Relaxed structures: Fd-3m MgAl2O4(110) on P-3m1 Cs2PtC2(10-10)

2 cells of MgAl2O4(110) on 3 of Cs2PtC2(10-10), with [1-10] along [1-210]; the film is strained by −1.1% and −3.3% in the plane and +1.8% along its normal. The learned potential PET-MAD placed the film on the substrate, for up to three pairs of terminations. DFT then relaxed up to 6 Å on each side of the interface, with the rest of the substrate held and the rest of the film rigid, and the same atoms of each slab alone.

The interface (56 Al, 30 C, 30 Cs, 28 Mg, 112 O and 15 Pt atoms), relaxed in r2SCAN+rVV10:
271
Lattice="0 5.6382 0 -15.5961 0 0 0 0 57.6" pbc="T T F"
Cs -11.988 2.84 6.509
Cs -6.789 2.84 6.509
Cs -1.591 2.84 6.509
Pt -15.306 0.009 8.07
C -13.341 0.009 8.081
C -12.074 0.014 8.101
Pt -10.108 0.009 8.07
C -8.142 0.009 8.081
C -6.875 0.014 8.101
Pt -4.909 0.009 8.07
C -2.943 0.009 8.081
C -1.677 0.014 8.101
Cs -14.164 2.823 9.755
Cs -8.965 2.823 9.755
Cs -3.767 2.823 9.755
Cs -11.837 0 11.324
Cs -6.638 0 11.324
Cs -1.439 0 11.324
C -13.631 2.819 12.951
C -12.362 2.819 12.951
Pt -10.397 2.819 12.951
C -8.433 2.819 12.951
C -7.164 2.819 12.951
Pt -5.199 2.819 12.951
C -3.234 2.819 12.951
C -1.965 2.819 12.951
Pt 0 2.819 12.951
Cs -14.157 0 14.579
Cs -8.958 0 14.579
Cs -3.76 0 14.579
Cs -11.837 2.819 16.206
Cs -6.638 2.819 16.206
Cs -1.439 2.819 16.206
C -13.631 0 17.834
C -12.362 0 17.834
Pt -10.397 0 17.834
C -8.433 0 17.834
C -7.164 0 17.834
Pt -5.199 0 17.834
C -3.234 0 17.834
C -1.965 0 17.834
Pt 0 0 17.834
Cs -14.157 2.819 19.462
Cs -8.958 2.819 19.462
Cs -3.76 2.819 19.462
Cs -11.837 0 21.089
Cs -6.638 0 21.089
Cs -1.439 0 21.089
C -13.631 2.819 22.717
C -12.362 2.819 22.717
Pt -10.397 2.819 22.717
C -8.433 2.819 22.717
C -7.164 2.819 22.717
Pt -5.199 2.819 22.717
C -3.234 2.819 22.717
C -1.965 2.819 22.717
Pt 0 2.819 22.717
Cs -8.959 0.005 24.29
Cs -14.265 0.014 24.439
Cs -3.686 0.034 24.423
Cs -11.897 2.829 25.828
Cs -6.49 2.854 25.81
Cs -1.478 2.965 26.531
C -8.883 5.553 27.439
C -7.612 5.588 27.441
Pt -5.632 0.076 27.501
Pt -10.873 5.631 27.463
C -12.854 0.079 27.632
C -3.659 0.18 27.764
C -14.09 0.112 27.919
C -2.431 0.195 28.082
Pt -0.456 0.145 28.277
Cs -8.86 2.697 28.64
Cs -4.441 3.01 29.338
Cs -13.008 2.966 29.379
O -2.301 4.315 30.848
O -10.103 4.406 30.777
Al -0.717 5.17 30.786
O -6.766 5.141 30.995
O -14.447 5.175 31.052
Al -8.566 5.182 31.053
O -8.481 1.169 31.794
O -0.697 0.966 32.033
Mg -11.425 5.24 32.029
Mg -3.573 5.226 32.037
Mg -9.722 2.739 32.088
Mg -1.807 2.685 32.051
Al -6.537 0.956 32.227
O -4.762 1.144 32.166
O -12.528 1.158 32.198
Al -14.33 0.916 32.282
O -4.786 3.791 32.349
O -12.539 3.761 32.365
Al -6.508 4.009 32.445
O -0.482 3.981 32.429
Al -14.287 4.004 32.472
O -8.358 4.036 32.488
O -14.315 2.404 33.399
O -6.564 2.423 33.36
Al -4.604 2.422 33.541
Al -12.415 2.408 33.572
O -6.749 5.413 33.62
Al -0.784 5.275 33.715
O -14.509 5.378 33.659
O -10.549 2.457 33.819
O -2.763 2.461 33.782
O -10.393 5.282 33.808
O -2.63 5.284 33.812
Al -8.565 5.205 33.868
O -8.644 0.892 35.137
O -0.854 0.902 35.118
Al -10.522 1.058 35.106
Al -2.716 1.06 35.093
O -12.367 1.22 35.105
O -4.586 1.233 35.086
Mg -7.511 2.429 35.081
Mg -15.347 2.458 35.074
O -12.392 3.684 35.127
O -4.604 3.681 35.114
Al -10.547 3.854 35.125
Al -2.728 3.863 35.098
O -8.634 3.987 35.203
O -0.845 4.028 35.154
Mg -13.399 5.284 35.196
Mg -5.59 5.286 35.174
O -10.602 2.458 36.395
O -2.804 2.458 36.395
O -10.439 5.277 36.395
O -2.641 5.277 36.395
Al -12.47 2.457 36.57
Al -4.672 2.457 36.57
Al -8.572 5.277 36.57
Al -0.773 5.277 36.57
O -14.338 2.458 36.745
O -6.54 2.458 36.745
O -14.501 5.276 36.745
O -6.703 5.276 36.745
O -8.499 0.887 38.02
O -0.701 0.887 38.02
Al -14.42 1.048 38.02
Al -6.622 1.048 38.02
O -12.543 1.209 38.02
O -4.745 1.209 38.02
Mg -9.576 2.459 38.02
Mg -1.778 2.459 38.02
O -12.546 3.703 38.019
O -4.748 3.703 38.019
Al -14.42 3.867 38.02
Al -6.622 3.867 38.02
O -8.497 4.03 38.02
O -0.699 4.03 38.02
Mg -11.466 5.275 38.02
Mg -3.668 5.275 38.02
O -14.338 2.458 39.295
O -6.54 2.458 39.295
O -14.501 5.277 39.295
O -6.703 5.277 39.295
Al -12.471 2.458 39.47
Al -4.673 2.458 39.47
Al -8.571 5.276 39.471
Al -0.773 5.276 39.471
O -10.602 2.457 39.645
O -2.804 2.457 39.645
O -10.44 5.277 39.645
O -2.641 5.277 39.645
O -8.647 0.884 40.92
O -0.849 0.884 40.92
Al -10.521 1.048 40.921
Al -2.723 1.048 40.921
O -12.396 1.211 40.92
O -4.598 1.211 40.92
Mg -15.365 2.456 40.921
Mg -7.567 2.456 40.921
O -12.398 3.706 40.921
O -4.6 3.706 40.921
Al -10.521 3.867 40.92
Al -2.723 3.867 40.92
O -8.644 4.028 40.92
O -0.846 4.028 40.92
Mg -13.475 5.278 40.921
Mg -5.677 5.278 40.921
O -10.602 2.458 42.196
O -2.804 2.458 42.196
O -10.439 5.277 42.196
O -2.641 5.277 42.196
Al -12.47 2.457 42.371
Al -4.672 2.457 42.371
Al -8.572 5.277 42.371
Al -0.773 5.277 42.371
O -14.338 2.458 42.546
O -6.54 2.458 42.546
O -14.501 5.276 42.546
O -6.703 5.276 42.546
O -8.499 0.887 43.821
O -0.701 0.887 43.821
Al -14.42 1.048 43.821
Al -6.622 1.048 43.821
O -12.543 1.209 43.821
O -4.745 1.209 43.821
Mg -9.576 2.459 43.822
Mg -1.778 2.459 43.822
O -12.546 3.703 43.82
O -4.748 3.703 43.82
Al -14.42 3.867 43.821
Al -6.622 3.867 43.821
O -8.497 4.03 43.821
O -0.699 4.03 43.821
Mg -11.466 5.275 43.821
Mg -3.668 5.275 43.821
O -14.338 2.458 45.097
O -6.54 2.458 45.097
O -14.501 5.277 45.096
O -6.703 5.277 45.096
Al -12.471 2.458 45.271
Al -4.673 2.458 45.271
Al -8.571 5.276 45.272
Al -0.773 5.276 45.272
O -10.602 2.457 45.446
O -2.804 2.457 45.446
O -10.44 5.277 45.446
O -2.641 5.277 45.446
O -8.638 0.909 46.649
O -0.84 0.909 46.649
Al -10.542 1.057 46.727
Al -2.744 1.057 46.727
O -12.398 1.232 46.705
O -4.599 1.232 46.705
O -12.377 3.689 46.735
O -4.578 3.689 46.735
Al -10.522 3.856 46.743
Al -2.724 3.856 46.743
O -8.647 4.015 46.696
O -0.849 4.015 46.696
Mg -13.393 5.27 46.663
Mg -5.594 5.27 46.663
Mg -15.328 2.469 46.762
Mg -7.53 2.469 46.762
O -10.556 2.453 48.034
O -2.758 2.453 48.034
O -10.4 5.277 48.031
Al -8.567 5.313 48.001
O -2.602 5.277 48.031
Al -0.769 5.313 48.001
O -14.534 5.166 48.207
O -6.736 5.166 48.207
Al -12.409 2.497 48.275
Al -4.61 2.497 48.275
O -14.335 2.49 48.452
O -6.536 2.49 48.452
O -8.333 0.931 49.347
O -0.535 0.931 49.347
Al -14.28 0.914 49.402
Al -6.482 0.914 49.402
O -12.55 1.135 49.472
O -4.752 1.135 49.472
O -12.549 3.773 49.626
O -4.751 3.773 49.626
Al -14.331 3.959 49.57
Al -6.533 3.959 49.57
Mg -9.723 2.193 49.8
Mg -1.925 2.193 49.8
Mg -11.418 5.316 49.83
Mg -3.62 5.316 49.83
O -8.505 3.827 49.868
O -0.707 3.827 49.868
Al -8.551 5.392 50.72
Al -0.753 5.392 50.72
O -14.556 5.36 50.829
O -6.758 5.36 50.829
O -10.08 0.447 51.079
O -2.282 0.447 51.079

The strained slab of Fd-3m MgAl2O4(110) alone (56 Al, 28 Mg and 112 O atoms), relaxed in r2SCAN+rVV10:
196
Lattice="0 5.6382 0 -15.5961 0 0 0 0 33.6" pbc="T T F"
O -10.068 0.464 6.625
O -2.27 4.515 6.624
O -14.553 5.266 6.88
O -6.756 5.351 6.88
Al -0.748 5.221 6.987
Al -8.546 5.397 6.988
O -0.696 1.164 7.834
O -8.495 3.818 7.839
Mg -9.709 2.206 7.902
Mg -1.911 2.774 7.9
Mg -3.632 5.214 7.871
Mg -11.431 5.404 7.872
O -12.606 1.232 8.123
O -4.808 3.747 8.124
Al -14.366 1.05 8.154
O -4.709 1.109 8.207
O -12.507 3.87 8.209
Al -6.567 3.93 8.155
Al -6.453 0.886 8.291
Al -14.251 4.094 8.291
O -8.325 0.928 8.357
O -0.528 4.052 8.357
O -6.537 2.442 9.27
O -14.336 2.538 9.269
Al -12.413 2.498 9.435
Al -4.614 2.481 9.435
O -6.739 5.157 9.508
O -14.538 5.461 9.508
O -10.557 2.471 9.674
O -2.758 2.507 9.674
O -10.402 5.318 9.686
O -2.604 5.299 9.685
Al -0.767 5.259 9.722
Al -8.566 5.356 9.722
O -0.855 0.932 11.016
Al -10.532 1.092 10.998
Al -2.736 1.088 10.967
O -12.384 1.269 10.991
O -4.592 1.254 10.994
Mg -15.325 2.476 10.96
Mg -7.527 2.502 10.96
O -12.391 3.725 10.994
O -4.586 3.709 10.992
Al -10.534 3.89 10.967
Al -2.734 3.886 10.998
O -8.654 4.046 11.016
O -8.632 0.943 11.077
O -0.834 4.035 11.077
Mg -13.396 5.325 11.055
Mg -5.598 5.291 11.056
O -10.602 2.489 12.277
O -2.804 2.489 12.277
O -10.439 5.309 12.277
O -2.641 5.309 12.277
Al -12.47 2.489 12.453
Al -4.672 2.489 12.453
Al -8.572 5.308 12.452
Al -0.774 5.308 12.452
O -14.339 2.49 12.627
O -6.541 2.49 12.627
O -14.502 5.307 12.627
O -6.703 5.307 12.627
O -8.499 0.918 13.902
O -0.701 0.918 13.902
Al -14.42 1.079 13.902
Al -6.622 1.079 13.902
O -12.543 1.24 13.902
O -4.745 1.24 13.902
Mg -9.576 2.49 13.903
Mg -1.778 2.49 13.903
O -12.546 3.735 13.902
O -4.748 3.735 13.902
Al -14.42 3.898 13.903
Al -6.622 3.898 13.903
O -8.497 4.062 13.902
O -0.699 4.062 13.902
Mg -11.466 5.306 13.903
Mg -3.668 5.306 13.903
O -14.338 2.49 15.178
O -6.54 2.49 15.178
O -14.501 5.308 15.178
O -6.703 5.308 15.178
Al -12.471 2.489 15.353
Al -4.673 2.489 15.353
Al -8.571 5.308 15.353
Al -0.773 5.308 15.353
O -10.602 2.488 15.528
O -2.804 2.488 15.528
O -10.44 5.309 15.528
O -2.642 5.309 15.528
O -8.647 0.916 16.802
O -0.849 0.916 16.802
Al -10.521 1.079 16.803
Al -2.723 1.079 16.803
O -12.396 1.243 16.803
O -4.598 1.243 16.803
Mg -15.365 2.487 16.803
Mg -7.567 2.487 16.803
O -12.398 3.737 16.803
O -4.6 3.737 16.803
Al -10.521 3.898 16.803
Al -2.723 3.898 16.803
O -8.644 4.059 16.803
O -0.846 4.059 16.803
Mg -13.475 5.309 16.803
Mg -5.677 5.309 16.803
O -10.602 2.489 18.078
O -2.804 2.489 18.078
O -10.439 5.309 18.078
O -2.641 5.309 18.078
Al -12.47 2.489 18.254
Al -4.672 2.489 18.254
Al -8.572 5.308 18.253
Al -0.774 5.308 18.253
O -14.339 2.49 18.428
O -6.541 2.49 18.428
O -14.502 5.307 18.428
O -6.703 5.307 18.428
O -8.499 0.918 19.703
O -0.701 0.918 19.703
Al -14.42 1.079 19.703
Al -6.622 1.079 19.703
O -12.543 1.24 19.703
O -4.745 1.24 19.703
Mg -9.576 2.49 19.704
Mg -1.778 2.49 19.704
O -12.546 3.735 19.703
O -4.748 3.735 19.703
Al -14.42 3.898 19.704
Al -6.622 3.898 19.704
O -8.497 4.062 19.703
O -0.699 4.062 19.703
Mg -11.466 5.306 19.704
Mg -3.668 5.306 19.704
O -14.338 2.49 20.979
O -6.54 2.49 20.979
O -14.501 5.308 20.979
O -6.703 5.308 20.979
Al -12.471 2.489 21.154
Al -4.673 2.489 21.154
Al -8.571 5.308 21.154
Al -0.773 5.308 21.154
O -10.602 2.488 21.329
O -2.804 2.488 21.329
O -10.44 5.309 21.329
O -2.642 5.309 21.329
O -8.638 0.941 22.531
O -0.84 0.941 22.531
Mg -13.393 5.302 22.545
Mg -5.595 5.302 22.545
Al -10.542 1.089 22.609
Al -2.744 1.089 22.609
O -12.398 1.263 22.588
O -4.6 1.263 22.588
Mg -15.328 2.5 22.644
Mg -7.53 2.5 22.644
O -12.377 3.721 22.617
O -4.579 3.721 22.617
Al -10.522 3.887 22.625
Al -2.724 3.887 22.625
O -8.647 4.047 22.578
O -0.849 4.047 22.578
O -10.556 2.485 23.917
O -2.758 2.485 23.917
O -10.4 5.308 23.913
Al -8.567 5.345 23.883
O -2.602 5.308 23.913
Al -0.769 5.345 23.883
O -14.534 5.197 24.09
O -6.736 5.197 24.09
Al -12.409 2.528 24.158
Al -4.611 2.528 24.158
O -14.335 2.521 24.335
O -6.537 2.521 24.335
O -8.333 0.962 25.23
O -0.535 0.962 25.23
Al -14.281 0.945 25.284
Al -6.483 0.945 25.284
O -12.55 1.166 25.354
O -4.752 1.166 25.354
O -12.549 3.804 25.509
O -4.751 3.804 25.509
Al -14.331 3.99 25.453
Al -6.533 3.99 25.453
Mg -9.723 2.224 25.683
Mg -1.925 2.224 25.683
Mg -11.418 5.347 25.713
Mg -3.62 5.347 25.713
O -8.505 3.858 25.75
O -0.707 3.858 25.75
Al -8.551 5.423 26.602
Al -0.753 5.423 26.602
O -14.557 5.392 26.712
O -6.759 5.392 26.712
O -10.08 0.478 26.961
O -2.282 0.478 26.961
